Relaxed structures: Fm-3m Au(111) on P-3m1 TiS2(0001)

4 cells of Au(111) on 3 of TiS2(0001), with [1-10] along [1-100]; the film is strained by +1.6% and +1.6% in the plane and −2.2% along its normal. The learned potential PET-MAD placed the film on the substrate, for up to three pairs of terminations. DFT then relaxed up to 6 Å on each side of the interface, with the rest of the substrate held and the rest of the film rigid, and the same atoms of each slab alone.

The interface (Au20S24Ti12), relaxed in r2SCAN+rVV10:
56
Lattice="0 5.9101 0 -5.1183 -2.955 0 0 0 44.8" pbc="T T F"
S -1.708 0.979 6.519
S -3.414 3.934 6.519
S -0.002 3.934 6.519
Ti -3.417 -0.013 7.93
Ti -1.711 2.942 7.93
Ti -0.005 5.897 7.93
S -3.414 1.965 9.334
S -0.002 1.965 9.334
S -1.708 4.92 9.334
S -3.412 -1.97 12.244
S -1.706 0.985 12.244
S 0 3.94 12.244
Ti -3.412 0 13.651
Ti 0 0 13.651
Ti -1.706 2.955 13.651
S -1.706 -0.985 15.058
S -3.412 1.97 15.058
S 0 1.97 15.058
S -3.412 -1.97 17.968
S -1.706 0.985 17.968
S 0 3.94 17.968
Ti -3.412 0 19.375
Ti 0 0 19.375
Ti -1.706 2.955 19.375
S -1.706 -0.985 20.782
S -3.412 1.97 20.782
S 0 1.97 20.782
S -3.446 -1.97 23.674
S -1.689 0.985 23.676
S -0.01 3.985 23.674
Ti -3.412 0.009 25.013
Ti -1.704 2.963 25.015
Ti -5.115 -2.946 25.123
S -1.766 -0.997 26.499
S -3.371 1.955 26.499
S -0.008 2.043 26.499
Au -2.482 -1.402 28.959
Au -0.013 0.022 29.046
Au -2.663 1.553 28.959
Au -0.015 2.874 28.964
Au -4.235 -1.461 31.293
Au -1.735 0.072 31.291
Au -4.311 1.466 31.296
Au -1.725 2.983 31.273
Au -3.439 0.01 33.586
Au -0.88 1.488 33.586
Au -3.439 2.965 33.586
Au -0.88 4.443 33.586
Au -2.586 -1.47 35.898
Au -0.026 0.008 35.898
Au -2.586 1.486 35.898
Au -0.026 2.963 35.898
Au -4.29 -1.465 38.264
Au -1.731 0.012 38.264
Au -4.29 1.49 38.264
Au -1.731 2.967 38.264

The strained slab of Fm-3m Au(111) alone (Au20), relaxed in r2SCAN+rVV10:
20
Lattice="0 5.9101 0 -5.1183 -2.955 0 0 0 22.4" pbc="T T F"
Au -2.582 -1.458 6.568
Au -0.023 0.018 6.567
Au -2.583 1.497 6.567
Au -0.023 2.973 6.568
Au -4.283 -1.445 8.9
Au -1.724 0.033 8.9
Au -4.284 1.51 8.9
Au -1.724 2.987 8.9
Au -3.435 0.03 11.2
Au -0.875 1.507 11.2
Au -3.435 2.985 11.2
Au -0.875 4.462 11.2
Au -2.581 -1.45 13.512
Au -0.022 0.028 13.512
Au -2.581 1.505 13.512
Au -0.022 2.983 13.512
Au -4.286 -1.446 15.878
Au -1.727 0.032 15.878
Au -4.286 1.509 15.878
Au -1.727 2.987 15.878
